Relaxed surfaces of GaMn5Co6 (P-3m1)

Miller indices refer to the conventional cell with roughly a = 4.0 Å, c = 9.8 Å. A slab's termination, or an adsorbate's site, needn't be the most stable one. Unless it was free, the lattice is the bulk crystal's, which may come from another functional.

A (0001) slab (12 Co, 2 Ga and 10 Mn atoms, net moment 1.2 μB), relaxed in r2SCAN with the first 12 atoms held:
24
Lattice="4.0353 0 0 -2.0176 3.4946 0 0 0 33.2881" pbc="T T F"
Mn 0 0 12.094
Co 0 2.33 12.923
Mn 2.018 1.165 13.741
Co 0 0 14.578
Mn 0 2.33 15.356
Co 2.018 1.165 16.24
Ga 0 0 17.048
Co 0 2.33 17.857
Mn 2.018 1.165 18.741
Co 0 0 19.519
Mn 0 2.33 20.356
Co 2.018 1.165 21.174
Ga 0 0 7.284
Co 0 2.33 7.856
Mn 2.018 1.165 8.799
Co 0 0 9.641
Mn 0 2.33 10.436
Co 2.018 1.165 11.252
Mn 0 0 22.012
Co 0 2.33 22.819
Mn 2.018 1.165 23.63
Co 0 0 24.631
Mn 0 2.33 25.24
Co 2.018 1.165 25.973

A (0001) slab (24 Co, 4 Ga and 20 Mn atoms, net moment 4.4 μB), relaxed in r2SCAN with the first 26 atoms held:
48
Lattice="4.0353 0 0 0 6.9893 0 0 0 34.0965" pbc="T T F"
Co 2.018 1.165 12.074
Co 0 4.66 12.074
Mn 0 0 12.903
Mn 2.018 3.495 12.903
Co 0 2.33 13.731
Co 2.018 5.824 13.731
Mn 2.018 1.165 14.549
Mn 0 4.66 14.549
Co 0 0 15.386
Co 2.018 3.495 15.386
Mn 0 2.33 16.164
Mn 2.018 5.824 16.164
Co 2.018 1.165 17.048
Co 0 4.66 17.048
Ga 0 0 17.857
Ga 2.018 3.495 17.857
Co 0 2.33 18.665
Co 2.018 5.824 18.665
Mn 2.018 1.165 19.549
Mn 0 4.66 19.549
Co 0 0 20.327
Co 2.018 3.495 20.327
Mn 0 2.33 21.164
Mn 2.018 5.824 21.164
Co 2.018 1.165 21.982
Co 0 4.66 21.982
Co 2.018 1.177 7.306
Ga 0 6.886 7.958
Ga 2.018 3.541 8.053
Co 0 2.274 8.666
Co 2.018 5.861 8.701
Mn 0 4.653 9.587
Mn 2.018 1.17 9.688
Co 2.018 3.499 10.437
Co 0 6.984 10.429
Mn 0 2.332 11.243
Mn 2.018 5.821 11.247
Mn 2.018 3.5 22.831
Mn 0 6.984 22.807
Co 2.018 5.829 23.63
Co 0 2.321 23.66
Mn 2.018 1.169 24.418
Mn 0 4.642 24.449
Co 0 6.933 25.27
Co 2.018 3.531 25.42
Mn 0 2.23 26.13
Mn 2.018 5.871 26.095
Co 0 4.605 26.802

A (10-12) slab (48 Co, 8 Ga and 40 Mn atoms), relaxed in r2SCAN with the first 48 atoms held:
96
Lattice="4.0353 0 0 0 24.2507 0 0 0 24.3085" pbc="T T F"
Ga 0 0 10.019
Mn 2.018 2.055 10.043
Mn 0 4.045 10.022
Mn 2.018 6.063 10.019
Mn 0 8.08 10.017
Mn 2.018 10.071 9.996
Ga 0 12.125 10.019
Mn 2.018 14.18 10.043
Mn 0 16.171 10.022
Mn 2.018 18.188 10.019
Mn 0 20.205 10.017
Mn 2.018 22.196 9.996
Co 0 2.019 11.444
Co 2.018 4.042 11.445
Co 0 6.069 11.449
Co 2.018 12.114 11.437
Co 0 14.144 11.444
Co 2.018 16.168 11.445
Co 0 18.194 11.449
Co 2.018 24.24 11.437
Co 2.018 8.092 11.451
Co 0 10.122 11.457
Co 2.018 20.217 11.451
Co 0 22.247 11.457
Mn 0 0.04 12.899
Mn 2.018 2.031 12.878
Mn 0 4.048 12.875
Mn 2.018 6.065 12.872
Mn 0 8.056 12.851
Ga 2.018 10.111 12.875
Mn 0 12.166 12.899
Mn 2.018 14.156 12.878
Mn 0 16.174 12.875
Mn 2.018 18.191 12.872
Mn 0 20.182 12.851
Ga 2.018 22.236 12.875
Co 2.018 0.004 14.299
Co 0 2.028 14.301
Co 2.018 4.054 14.305
Co 0 6.078 14.307
Co 2.018 8.107 14.313
Co 0 10.1 14.293
Co 2.018 12.13 14.299
Co 0 14.153 14.301
Co 2.018 16.179 14.305
Co 0 18.203 14.307
Co 2.018 20.233 14.313
Co 0 22.225 14.293
Mn 0 0.011 7.087
Mn 2.018 6.073 7.143
Mn 2.018 10.085 7.131
Mn 0 12.136 7.087
Mn 2.018 18.198 7.143
Mn 2.018 22.211 7.131
Ga 2.018 2.07 7.208
Mn 0 4.003 7.155
Mn 0 8.078 7.162
Ga 2.018 14.195 7.208
Mn 0 16.129 7.155
Mn 0 20.204 7.162
Co 0 10.136 8.547
Co 0 22.261 8.547
Co 2.018 0.039 8.551
Co 0 1.99 8.592
Co 2.018 4.028 8.569
Co 0 6.04 8.556
Co 2.018 8.085 8.572
Co 2.018 12.164 8.551
Co 0 14.115 8.592
Co 2.018 16.153 8.569
Co 0 18.166 8.556
Co 2.018 20.21 8.572
Mn 0 4.049 15.634
Mn 0 16.174 15.634
Mn 2.018 10.136 15.701
Mn 2.018 22.262 15.702
Mn 0 0.025 15.779
Mn 2.018 2.006 15.769
Mn 2.018 6.077 15.758
Ga 0 8.037 15.805
Mn 0 12.15 15.779
Mn 2.018 14.131 15.769
Mn 2.018 18.203 15.758
Ga 0 20.163 15.805
Co 2.018 4.043 17.228
Co 0 10.184 17.209
Co 2.018 16.169 17.228
Co 0 22.309 17.209
Co 0 2.385 17.294
Co 0 5.701 17.294
Co 2.018 8.272 17.304
Co 2.018 11.854 17.305
Co 0 14.51 17.294
Co 0 17.826 17.294
Co 2.018 20.397 17.304
Co 2.018 23.979 17.305

A (10-11) slab (48 Co, 8 Ga and 40 Mn atoms), relaxed in r2SCAN with the first 36 atoms held:
96
Lattice="4.0353 0 0 0 21.0129 0 0 0 27.2007" pbc="T T F"
Mn 2.018 7.36 11.245
Mn 0 17.867 11.245
Co 2.018 1.168 11.531
Co 0 11.674 11.531
Mn 0 5.45 11.806
Mn 2.018 15.957 11.806
Co 2.018 9.719 12.077
Co 0 20.225 12.077
Mn 2.018 3.51 12.357
Mn 0 14.016 12.357
Co 0 7.807 12.637
Co 2.018 18.313 12.637
Mn 0 1.569 12.908
Mn 2.018 12.076 12.908
Co 2.018 5.852 13.183
Co 0 16.358 13.183
Mn 0 10.165 13.469
Mn 2.018 20.672 13.469
Co 0 3.904 13.731
Co 2.018 14.41 13.731
Ga 2.018 8.182 14.005
Ga 0 18.688 14.005
Co 2.018 1.953 14.278
Co 0 12.46 14.278
Mn 0 6.198 14.54
Mn 2.018 16.704 14.54
Co 0 0.005 14.827
Co 2.018 10.512 14.827
Mn 2.018 4.288 15.102
Mn 0 14.794 15.102
Co 0 8.557 15.372
Co 2.018 19.063 15.372
Mn 0 2.347 15.653
Mn 2.018 12.854 15.653
Co 2.018 6.644 15.933
Co 0 17.151 15.933
Co 0 5.756 7.128
Co 2.018 16.263 7.128
Ga 0 0.008 7.487
Ga 2.018 10.514 7.487
Co 2.018 4.044 7.646
Co 0 14.55 7.646
Mn 0 8.458 7.814
Mn 2.018 18.965 7.814
Co 0 2.494 8.07
Co 2.018 13.001 8.07
Mn 2.018 6.539 8.466
Mn 0 17.045 8.466
Co 2.018 0.428 8.681
Co 0 10.935 8.681
Mn 0 4.641 9.158
Mn 2.018 15.147 9.158
Co 2.018 8.951 9.281
Co 0 19.457 9.281
Mn 2.018 2.716 9.637
Mn 0 13.223 9.637
Co 0 7.013 9.833
Co 2.018 17.52 9.833
Mn 0 0.83 10.151
Mn 2.018 11.336 10.151
Co 2.018 5.062 10.45
Co 0 15.568 10.45
Ga 0 9.361 10.661
Ga 2.018 19.868 10.661
Co 0 3.103 11.003
Co 2.018 13.609 11.003
Mn 2.018 0.407 16.212
Mn 0 10.913 16.212
Co 0 4.696 16.466
Co 2.018 15.203 16.466
Mn 2.018 8.985 16.786
Mn 0 19.491 16.786
Co 2.018 2.748 17.056
Co 0 13.254 17.056
Ga 0 7.012 17.321
Ga 2.018 17.519 17.321
Co 0 0.787 17.601
Co 2.018 11.294 17.601
Mn 2.018 5.078 17.77
Mn 0 15.585 17.77
Co 0 9.341 18.165
Co 2.018 19.847 18.165
Mn 0 3.135 18.424
Mn 2.018 13.641 18.424
Co 2.018 7.329 18.757
Co 0 17.835 18.757
Mn 2.018 1.195 18.983
Mn 0 11.702 18.983
Co 0 5.386 19.29
Co 2.018 15.893 19.29
Mn 2.018 9.734 19.52
Mn 0 20.24 19.52
Co 2.018 4.014 19.807
Co 0 14.52 19.807
Mn 0 7.852 20.102
Mn 2.018 18.358 20.102

A (01-12) slab (48 Co, 8 Ga and 40 Mn atoms), relaxed in r2SCAN:
96
Lattice="4.0353 0 0 0 24.2507 0 0 0 25.7101" pbc="T T F"
Co 0 10.128 7.27
Co 0 22.253 7.27
Mn 0 5.158 7.633
Mn 2.018 11.652 7.647
Mn 0 17.284 7.633
Mn 2.018 23.778 7.647
Co 2.018 6.75 8.018
Co 2.018 18.875 8.018
Co 0 0.818 8.17
Co 0 12.944 8.17
Ga 2.018 2.146 8.489
Ga 2.018 14.272 8.489
Mn 0 7.998 8.625
Mn 0 20.123 8.625
Co 2.018 9.441 8.804
Co 2.018 21.566 8.804
Co 0 3.288 9.172
Co 0 15.414 9.172
Mn 2.018 4.696 9.437
Mn 2.018 16.822 9.437
Mn 0 10.842 9.518
Mn 0 22.968 9.518
Co 2.018 0.056 10.025
Co 0 5.988 9.967
Co 2.018 12.181 10.025
Co 0 18.114 9.967
Mn 2.018 7.396 10.42
Mn 2.018 19.521 10.42
Mn 0 1.311 10.557
Mn 0 13.436 10.557
Co 0 8.753 10.91
Co 0 20.878 10.91
Co 2.018 2.698 10.956
Co 2.018 14.824 10.956
Mn 2.018 10.11 11.384
Mn 2.018 22.235 11.384
Ga 0 4.014 11.489
Ga 0 16.139 11.489
Co 2.018 5.349 11.871
Co 0 11.443 11.915
Co 2.018 17.474 11.871
Co 0 23.569 11.915
Mn 0 6.753 12.324
Mn 0 18.879 12.324
Mn 2.018 0.659 12.414
Mn 2.018 12.785 12.414
Co 2.018 8.067 12.809
Co 2.018 20.192 12.809
Co 0 2.005 12.901
Co 0 14.131 12.901
Mn 0 9.412 13.296
Mn 0 21.538 13.296
Mn 2.018 3.318 13.386
Mn 2.018 15.444 13.386
Co 0 4.723 13.839
Co 2.018 10.754 13.795
Co 0 16.849 13.839
Co 2.018 22.879 13.795
Ga 2.018 6.058 14.221
Ga 2.018 18.183 14.221
Mn 0 12.088 14.326
Mn 0 24.213 14.326
Co 2.018 1.319 14.8
Co 0 7.374 14.754
Co 2.018 13.444 14.8
Co 0 19.499 14.754
Mn 2.018 8.761 15.153
Mn 2.018 20.887 15.153
Mn 0 2.676 15.29
Mn 0 14.802 15.29
Co 2.018 4.084 15.743
Co 0 10.016 15.685
Co 2.018 16.209 15.743
Co 0 22.141 15.685
Mn 2.018 11.355 16.192
Mn 2.018 23.48 16.192
Mn 0 5.376 16.273
Mn 0 17.501 16.273
Co 2.018 6.784 16.538
Co 2.018 18.909 16.538
Co 0 0.631 16.906
Co 0 12.757 16.906
Mn 2.018 2.074 17.086
Mn 2.018 14.199 17.086
Ga 0 7.926 17.221
Ga 0 20.051 17.221
Co 2.018 9.254 17.541
Co 2.018 21.379 17.541
Co 0 3.322 17.692
Co 0 15.447 17.692
Mn 2.018 4.913 18.077
Mn 0 10.545 18.063
Mn 2.018 17.039 18.077
Mn 0 22.67 18.063
Co 2.018 12.07 18.44
Co 2.018 24.195 18.44

A (10-10) slab (36 Co, 6 Ga and 30 Mn atoms), relaxed in r2SCAN with the first 24 atoms held:
72
Lattice="4.0353 0 0 0 19.8165 0 0 0 23.599" pbc="T T F"
Ga 2.018 0 10.635
Co 2.018 2.471 10.635
Mn 2.018 4.954 10.635
Co 2.018 7.438 10.635
Ga 2.018 9.908 10.635
Co 2.018 12.379 10.635
Mn 2.018 14.862 10.635
Co 2.018 17.346 10.635
Co 0 0.808 11.8
Mn 0 3.307 11.8
Co 0 5.783 11.8
Mn 0 8.216 11.8
Co 0 10.717 11.8
Mn 0 13.216 11.8
Co 0 15.691 11.8
Mn 0 18.124 11.8
Mn 2.018 1.693 12.964
Co 2.018 4.125 12.964
Mn 2.018 6.601 12.964
Co 2.018 9.1 12.964
Mn 2.018 11.601 12.964
Co 2.018 14.034 12.964
Mn 2.018 16.509 12.964
Co 2.018 19.008 12.964
Mn 0 4.759 7.091
Mn 0 14.668 7.091
Co 0 2.233 7.214
Co 0 7.283 7.195
Ga 0 9.726 7.159
Co 0 12.141 7.214
Co 0 17.191 7.195
Ga 0 19.635 7.159
Co 2.018 0.854 8.228
Co 2.018 5.829 8.165
Co 2.018 10.762 8.228
Co 2.018 15.737 8.165
Mn 2.018 3.283 8.317
Mn 2.018 8.242 8.315
Mn 2.018 13.191 8.317
Mn 2.018 18.15 8.315
Mn 0 1.665 9.481
Co 0 4.107 9.454
Mn 0 6.576 9.465
Co 0 9.095 9.505
Mn 0 11.573 9.481
Co 0 14.016 9.454
Mn 0 16.484 9.465
Co 0 19.003 9.505
Ga 0 0.041 14.102
Co 0 2.483 14.133
Mn 0 4.977 14.138
Co 0 7.457 14.136
Ga 0 9.949 14.102
Co 0 12.391 14.133
Mn 0 14.885 14.138
Co 0 17.366 14.136
Mn 2.018 3.311 15.274
Mn 2.018 8.219 15.282
Mn 2.018 13.219 15.274
Mn 2.018 18.127 15.282
Co 2.018 0.799 15.41
Co 2.018 5.751 15.382
Co 2.018 10.707 15.41
Co 2.018 15.659 15.382
Co 0 4.271 16.408
Co 0 9.251 16.4
Co 0 14.179 16.408
Co 0 19.16 16.4
Mn 0 1.806 16.481
Mn 0 6.721 16.474
Mn 0 11.715 16.481
Mn 0 16.629 16.474
